Relaxed structures from a DFT study of gaseous Os(OH)4; name: tetrahydroxoosmium

They can include metastable forms and fragments. An ion may have rearranged or come apart. Learned potentials proposed many of the starting structures.

The neutral form of Os(OH)4 (4 H, 4 O and 1 Os atoms, triplet), relaxed in ωB97X-D3(BJ):
9
pbc="F F F"
Os 0.104 0.001 -0.114
O -0.031 -1.834 0.053
H -0.773 -2.227 -0.429
O 1.532 0.078 1.171
H 1.796 -0.757 1.568
O -1.307 -0.076 -1.418
H -1.736 0.757 -1.634
O -0.064 1.834 0.053
H 0.481 2.224 0.75

The cation of Os(OH)4 (4 H, 4 O and 1 Os atoms, charge +1, doublet), relaxed in ωB97X-D3(BJ):
9
pbc="F F F"
Os 0.215 0.354 -0.095
O -0.457 -1.085 0.859
H -1.039 -1.623 0.286
O 1.989 0.016 -0.066
H 2.354 -0.773 0.37
O -0.791 -0.364 -1.468
H -0.771 0.104 -2.318
O -0.464 1.75 0.828
H -1.035 1.622 1.605

The anion of Os(OH)4 (4 H, 4 O and 1 Os atoms, charge -1, quartet), relaxed in ωB97X-D3(BJ):
9
pbc="F F F"
Os -0.001 0 0
O 0.519 1.161 -1.499
H 0.985 0.629 -2.15
O 0.813 -1.541 -0.913
H 0.704 -2.317 -0.356
O -0.523 -1.163 1.498
H -0.984 -0.629 2.151
O -0.818 1.54 0.91
H -0.696 2.319 0.36
